Relaxed structures from a DFT study of a free-standing (100) film of 8 cation layers cut from antipolar orthorhombic (Pbca) Hf0.5Zr0.5O2; indexed on a 10.0 × 5.2 × 5.1 Å cell, Hf and Zr in alternate planes, bare

They can include metastable forms, forms that only their symmetry keeps from distorting, and reference structures, such as a clean host or a free molecule. Many lattices were held, and may come from another functional. Learned potentials proposed many of the starting structures, and made any amorphous part.

A film (8 Hf, 32 O and 8 Zr atoms), relaxed in r2SCAN+rVV10:
48
Lattice="5.0634 0 0 0 5.2385 0 0 0 33.2" pbc="T T F"
O 2.038 3.434 6.979
O 4.579 4.441 6.987
Zr 3.704 2.949 7.924
Hf 1.166 4.887 8.019
O 2.47 1.175 8.793
O 5.02 1.385 8.796
O 0.012 3.88 9.401
O 2.532 3.912 9.402
Zr 3.777 0.201 10.242
Hf 1.252 2.363 10.229
O 0.626 0.644 11.191
O 3.14 1.95 11.17
O 0.647 3.25 11.989
O 3.165 4.584 12.015
Zr 3.796 2.778 12.935
Hf 1.267 5.014 12.942
O 5.038 1.213 13.864
O 2.489 1.339 13.861
O 2.509 3.838 14.325
O 5.059 3.953 14.328
Hf 1.219 2.401 15.245
Zr 3.753 0.152 15.255
O 1.845 0.644 16.209
O 4.389 1.96 16.179
O 1.845 3.263 16.991
O 4.389 4.58 17.021
Zr 3.752 2.771 17.945
Hf 1.219 5.021 17.955
O 2.509 1.219 18.874
O 5.059 1.334 18.871
O 5.038 3.832 19.336
O 2.488 3.959 19.338
Zr 3.796 0.159 20.265
Hf 1.266 2.395 20.257
O 0.646 0.631 21.211
O 3.164 1.965 21.184
O 0.626 3.264 22.008
O 3.139 4.569 22.03
Zr 3.776 2.821 22.958
Hf 1.252 4.982 22.971
O 0.011 1.262 23.798
O 2.531 1.294 23.797
O 2.469 3.794 24.406
O 5.019 4.005 24.403
Hf 1.166 2.269 25.181
Zr 3.704 0.33 25.276
O 2.038 0.816 26.221
O 4.579 1.822 26.213

A film (8 Hf, 32 O and 8 Zr atoms), relaxed in r2SCAN+rVV10:
48
Lattice="5.0634 0 0 0 5.2385 0 0 0 33.3" pbc="T T F"
O 2.027 3.45 7.014
O 4.568 4.459 7.021
Zr 3.693 2.966 7.958
Hf 1.156 4.905 8.052
O 2.46 1.193 8.827
O 5.01 1.403 8.829
O 0.002 3.898 9.434
O 2.521 3.931 9.435
Zr 3.767 0.22 10.275
Hf 1.242 2.381 10.261
O 0.616 0.662 11.224
O 3.129 1.968 11.203
O 0.637 3.267 12.021
O 3.155 4.602 12.049
Zr 3.786 2.794 12.969
Hf 1.257 5.031 12.974
O 5.028 1.229 13.896
O 2.479 1.356 13.895
O 2.5 3.855 14.358
O 5.05 3.97 14.361
Zr 3.743 0.167 15.288
Hf 1.209 2.417 15.278
O 1.835 0.659 16.241
O 4.379 1.976 16.212
O 1.836 3.278 17.024
O 4.379 4.595 17.054
Zr 3.745 2.786 17.978
Hf 1.21 5.035 17.987
O 2.502 1.234 18.908
O 5.053 1.35 18.904
O 5.03 3.848 19.369
O 2.48 3.973 19.37
Zr 3.787 0.174 20.298
Hf 1.258 2.409 20.289
O 0.636 0.649 21.248
O 3.155 1.981 21.221
O 0.608 3.277 22.037
O 3.121 4.59 22.057
Zr 3.765 2.839 22.995
Hf 1.233 4.995 23.008
O 2.434 1.313 23.825
O 4.979 1.273 23.836
O 2.523 3.923 24.446
O 0.01 3.902 24.456
Hf 1.279 2.29 25.22
Zr 3.812 0.338 25.32
O 0.367 0.871 26.286
O 2.888 1.796 26.271
